Relaxed crystal structures

AuSn4 (Ccce), relaxed in r2SCAN+rVV10:
{"group": "Ccce", "origin": 2, "cell": {"a": 6.539, "b": 11.783, "c": 6.498}, "sites": [["Au", "4a", 0, 0.25, 0.25], ["Sn", "16i", 0.1642, 0.119, 0.585]]}

AuSn2Se4 (R-3m), relaxed in r2SCAN+rVV10:
{"group": "R-3m", "cell": {"a": 3.948, "c": 41.997}, "sites": [["Au", "3a", 0, 0, 0], ["Se", "6c", 0, 0, 0.0567], ["Sn", "6c", 0, 0, 0.4283], ["Se", "6c", 0, 0, 0.2025]]}

AuSn2Se4 (R-3m), relaxed in r2SCAN+rVV10:
{"group": "R-3m", "cell": {"a": 3.935, "c": 37.668}, "sites": [["Au", "3a", 0, 0, 0], ["Sn", "6c", 0, 0, 0.4206], ["Se", "6c", 0, 0, 0.1272], ["Se", "6c", 0, 0, 0.2929]]}

AuHg2Sn (Cmce), relaxed in r2SCAN+rVV10:
{"group": "Cmce", "cell": {"a": 19.386, "b": 6.291, "c": 6.228}, "sites": [["Au", "8d", 0.0926, 0, 0], ["Sn", "8f", 0, 0.1704, 0.3254], ["Hg", "16g", 0.1811, 0.3253, 0.1616]]}

Pt2AuSn2Te2 (P-3m1), relaxed in r2SCAN:
{"group": "P-3m1", "cell": {"a": 4.176, "c": 10.958}, "sites": [["Au", "1a", 0, 0, 0], ["Sn", "2d", "1/3", "2/3", 0.1441], ["Pt", "2c", 0, 0, 0.2566], ["Te", "2d", "2/3", "1/3", 0.3725]]}

Nb7Co6Au8Sn7 (Amm2), relaxed in r2SCAN+rVV10:
{"group": "Amm2", "cell": {"a": 4.179, "b": 4.179, "c": 55.857}, "sites": [["Nb", "2a", 0, 0, 0], ["Nb", "2a", 0, 0, 0.106], ["Nb", "2a", 0, 0, 0.894], ["Nb", "2b", 0.5, 0, 0.5529], ["Nb", "2b", 0.5, 0, 0.4471], ["Nb", "2b", 0.5, 0, 0.6586], ["Nb", "2b", 0.5, 0, 0.3414], ["Sn", "2b", 0.5, 0, 0.5], ["Sn", "2b", 0.5, 0, 0.6058], ["Sn", "2b", 0.5, 0, 0.3943], ["Sn", "2a", 0, 0, 0.053], ["Sn", "2a", 0, 0, 0.947], ["Sn", "2a", 0, 0, 0.1597], ["Sn", "2a", 0, 0, 0.8403], ["Co", "2a", 0, 0, 0.5265], ["Co", "2a", 0, 0, 0.6321], ["Co", "2a", 0, 0, 0.4207], ["Co", "2b", 0.5, 0, 0.9735], ["Co", "2b", 0.5, 0, 0.0794], ["Co", "2b", 0.5, 0, 0.8678], ["Au", "2b", 0.5, 0, 0.1946], ["Au", "2b", 0.5, 0, 0.8022], ["Au", "2a", 0, 0, 0.6974], ["Au", "2a", 0, 0, 0.3058], ["Au", "2a", 0, 0, 0.2328], ["Au", "2a", 0, 0, 0.7673], ["Au", "2b", 0.5, 0, 0.7318], ["Au", "2b", 0.5, 0, 0.268]]}

Nb7Co6Au6Hg2Sn7 (Amm2), relaxed in r2SCAN:
{"group": "Amm2", "cell": {"a": 4.213, "b": 4.187, "c": 56.752}, "sites": [["Nb", "2a", 0, 0, 0], ["Nb", "2a", 0, 0, 0.1044], ["Nb", "2a", 0, 0, 0.8956], ["Nb", "2b", 0.5, 0, 0.5522], ["Nb", "2b", 0.5, 0, 0.4478], ["Nb", "2b", 0.5, 0, 0.6566], ["Nb", "2b", 0.5, 0, 0.3434], ["Sn", "2b", 0.5, 0, 0.5], ["Sn", "2b", 0.5, 0, 0.6044], ["Sn", "2b", 0.5, 0, 0.3957], ["Sn", "2a", 0, 0, 0.0523], ["Sn", "2a", 0, 0, 0.9478], ["Sn", "2a", 0, 0, 0.1573], ["Sn", "2a", 0, 0, 0.8428], ["Co", "2a", 0, 0, 0.526], ["Co", "2a", 0, 0, 0.6301], ["Co", "2a", 0, 0, 0.4217], ["Co", "2b", 0.5, 0, 0.9738], ["Co", "2b", 0.5, 0, 0.0782], ["Co", "2b", 0.5, 0, 0.8697], ["Au", "2b", 0.5, 0, 0.1919], ["Au", "2b", 0.5, 0, 0.8044], ["Au", "2a", 0, 0, 0.6946], ["Au", "2a", 0, 0, 0.3092], ["Hg", "2a", 0, 0, 0.2312], ["Hg", "2a", 0, 0, 0.7691], ["Au", "2b", 0.5, 0, 0.73], ["Au", "2b", 0.5, 0, 0.2698]]}

Nb11Co10Au4Hg4Sn11 (Amm2), relaxed in r2SCAN+rVV10:
{"group": "Amm2", "cell": {"a": 4.184, "b": 4.185, "c": 81.663}, "sites": [["Nb", "2a", 0, 0, 0], ["Nb", "2a", 0, 0, 0.0724], ["Nb", "2a", 0, 0, 0.9276], ["Nb", "2a", 0, 0, 0.1448], ["Nb", "2a", 0, 0, 0.8552], ["Nb", "2b", 0.5, 0, 0.5362], ["Nb", "2b", 0.5, 0, 0.4638], ["Nb", "2b", 0.5, 0, 0.6085], ["Nb", "2b", 0.5, 0, 0.3915], ["Nb", "2b", 0.5, 0, 0.6808], ["Nb", "2b", 0.5, 0, 0.3191], ["Sn", "2b", 0.5, 0, 0.5], ["Sn", "2b", 0.5, 0, 0.5724], ["Sn", "2b", 0.5, 0, 0.4276], ["Sn", "2b", 0.5, 0, 0.6447], ["Sn", "2b", 0.5, 0, 0.3553], ["Sn", "2a", 0, 0, 0.0362], ["Sn", "2a", 0, 0, 0.9638], ["Sn", "2a", 0, 0, 0.1086], ["Sn", "2a", 0, 0, 0.8914], ["Sn", "2a", 0, 0, 0.1814], ["Sn", "2a", 0, 0, 0.8187], ["Co", "2a", 0, 0, 0.5181], ["Co", "2a", 0, 0, 0.5905], ["Co", "2a", 0, 0, 0.6627], ["Co", "2a", 0, 0, 0.4457], ["Co", "2a", 0, 0, 0.3734], ["Co", "2b", 0.5, 0, 0.9819], ["Co", "2b", 0.5, 0, 0.9095], ["Co", "2b", 0.5, 0, 0.8374], ["Co", "2b", 0.5, 0, 0.0543], ["Co", "2b", 0.5, 0, 0.1266], ["Au", "2b", 0.5, 0, 0.2046], ["Au", "2b", 0.5, 0, 0.7922], ["Au", "2a", 0, 0, 0.7081], ["Au", "2a", 0, 0, 0.2952], ["Hg", "2a", 0, 0, 0.2349], ["Hg", "2a", 0, 0, 0.7656], ["Hg", "2b", 0.5, 0, 0.7337], ["Hg", "2b", 0.5, 0, 0.2659]]}

Nb7Co6Pt2Au4Hg2Sn7 (Amm2), relaxed in r2SCAN:
{"group": "Amm2", "cell": {"a": 4.216, "b": 4.208, "c": 56.187}, "sites": [["Nb", "2a", 0, 0, 0], ["Nb", "2a", 0, 0, 0.1052], ["Nb", "2a", 0, 0, 0.8948], ["Nb", "2b", 0.5, 0, 0.5527], ["Nb", "2b", 0.5, 0, 0.4474], ["Nb", "2b", 0.5, 0, 0.6584], ["Nb", "2b", 0.5, 0, 0.3418], ["Sn", "2b", 0.5, 0, 0.5], ["Sn", "2b", 0.5, 0, 0.6054], ["Sn", "2b", 0.5, 0, 0.3948], ["Sn", "2a", 0, 0, 0.0527], ["Sn", "2a", 0, 0, 0.9474], ["Sn", "2a", 0, 0, 0.1579], ["Sn", "2a", 0, 0, 0.8421], ["Co", "2a", 0, 0, 0.5263], ["Co", "2a", 0, 0, 0.6315], ["Co", "2a", 0, 0, 0.4211], ["Co", "2b", 0.5, 0, 0.9737], ["Co", "2b", 0.5, 0, 0.0789], ["Co", "2b", 0.5, 0, 0.8685], ["Pt", "2b", 0.5, 0, 0.1872], ["Au", "2b", 0.5, 0, 0.8026], ["Au", "2a", 0, 0, 0.6966], ["Pt", "2a", 0, 0, 0.3129], ["Hg", "2a", 0, 0, 0.2305], ["Hg", "2a", 0, 0, 0.7691], ["Au", "2b", 0.5, 0, 0.7304], ["Au", "2b", 0.5, 0, 0.2689]]}

Co3Au2HgSn2 (Fmmm), relaxed in r2SCAN:
{"group": "Fmmm", "cell": {"a": 5.334, "b": 8.782, "c": 24.376}, "sites": [["Sn", "8h", 0, 0.3302, 0], ["Sn", "8i", 0, 0, 0.0995], ["Co", "8i", 0, 0, 0.4075], ["Co", "16j", 0.25, 0.25, 0.0902], ["Au", "16m", 0, 0.3152, 0.1826], ["Hg", "8i", 0, 0, 0.2211]]}

Co3Au3HgSn4 (C2/m), relaxed in r2SCAN:
{"group": "C2/m", "cell": {"a": 5.383, "b": 9.276, "c": 16.167, "beta": 83.02}, "sites": [["Sn", "4g", 0, 0.3326, 0], ["Sn", "4i", -0.0474, 0, 0.1396], ["Co", "4i", 0.4598, 0, 0.1278], ["Co", "8j", 0.2035, 0.2517, 0.1289], ["Sn", "8j", -0.1001, 0.335, 0.2572], ["Au", "4i", -0.0555, 0, 0.3243], ["Au", "8j", 0.1082, 0.2838, 0.4066], ["Hg", "4i", 0.2518, 0, 0.4699]]}

Ni12Au2HgSn5 (Fmm2), relaxed in r2SCAN+rVV10:
{"group": "Fmm2", "cell": {"a": 5.204, "b": 48.864, "c": 8.956}, "sites": [["Sn", "4a", 0, 0, 0.3333], ["Sn", "4a", 0, 0, 0.6673], ["Sn", "8c", 0, 0.0455, 0.0004], ["Ni", "8c", 0, 0.0431, 0.5023], ["Ni", "16e", 0.2532, 0.0431, 0.2493], ["Sn", "8c", 0, 0.088, 0.3333], ["Ni", "8c", 0, 0.0875, 0.825], ["Ni", "16e", 0.2364, 0.0876, 0.588], ["Sn", "8c", 0, 0.1305, 0.0003], ["Ni", "8c", 0, 0.1308, 0.5085], ["Ni", "16e", 0.2621, 0.131, 0.2472], ["Sn", "8c", 0, 0.1739, 0.3335], ["Ni", "8c", 0, 0.1749, 0.8309], ["Ni", "16e", 0.2461, 0.1737, 0.5848], ["Au", "8c", 0, 0.2187, 0.0111], ["Au", "8c", 0, 0.2192, 0.6515], ["Hg", "8c", 0, 0.2333, 0.3315]]}
